Relaxed point defects in CNbTa (Pnma)

Each is one defect in a periodic cell, named by the atoms that it adds and removes. Nearby atoms may have rearranged, and its site needn't be the most stable one. Unless it was free, the lattice is the bulk crystal's, which may come from another functional.

One C vacancy (C23Nb24Ta24), relaxed in r2SCAN:
71
Lattice="0 0 -9.9062 0 9.2426 4.9531 10.9403 0 0" pbc="T T T"
Nb 3.27 0.77 -8.769
Ta 5.965 2.31 -8.663
Nb 8.716 0.77 -8.604
Ta 0.47 2.314 -8.619
C 4.123 2.306 -7.47
C 6.813 0.77 -7.391
C 6.807 3.849 -7.395
Nb 2.225 2.314 -6.265
Nb 2.229 5.414 -6.26
Ta 4.974 0.77 -6.201
Ta 10.443 0.77 -6.176
Ta 4.972 3.854 -6.195
Ta 10.449 3.861 -6.188
Ta 10.46 6.957 -6.176
Nb 7.704 2.312 -6.12
Nb 7.706 5.388 -6.123
C 1.338 0.77 -4.989
C 1.34 3.854 -4.99
C 1.342 6.961 -4.983
C 9.607 2.315 -4.914
C 9.602 5.395 -4.914
C 9.606 8.481 -4.915
Nb 3.247 0.77 -3.798
Nb 3.233 3.855 -3.782
Nb 3.227 6.939 -3.786
Ta 0.502 2.313 -3.718
Ta 5.966 2.314 -3.716
Ta 0.495 5.402 -3.719
Ta 5.962 5.393 -3.713
Nb 8.703 6.939 -3.652
Ta 0.47 8.469 -3.665
Ta 5.965 8.473 -3.71
Nb 8.714 0.77 -3.634
Nb 8.714 3.85 -3.639
C 4.125 2.309 -2.512
C 4.128 5.392 -2.511
C 4.123 8.477 -2.517
C 6.814 0.77 -2.443
C 6.809 3.854 -2.44
C 6.807 6.934 -2.442
Ta 10.387 0.77 -1.29
Nb 2.254 2.274 -1.301
Nb 2.229 5.369 -1.307
Nb 2.225 8.469 -1.312
Ta 4.99 0.77 -1.246
Nb 7.7 2.317 -1.167
Ta 4.973 3.85 -1.242
Ta 10.46 3.826 -1.223
Nb 7.706 5.395 -1.17
Ta 4.972 6.929 -1.242
Ta 10.449 6.922 -1.235
Nb 7.704 8.471 -1.167
C 9.606 2.302 0.038
C 1.342 3.822 -0.029
C 9.602 5.388 0.039
C 1.34 6.929 -0.037
C 9.607 8.468 0.039
Nb 3.227 3.844 1.167
Ta 0.495 5.381 1.234
Ta 5.962 5.39 1.24
Nb 3.233 6.928 1.171
Ta 0.502 8.47 1.235
Ta 5.966 8.469 1.237
Nb 8.703 3.844 1.301
Nb 8.714 6.933 1.314
C 4.128 5.391 2.442
C 4.125 8.474 2.441
C 6.809 6.929 2.513
Ta 4.973 6.934 3.711
Nb 2.254 8.509 3.653
Nb 7.7 8.466 3.786
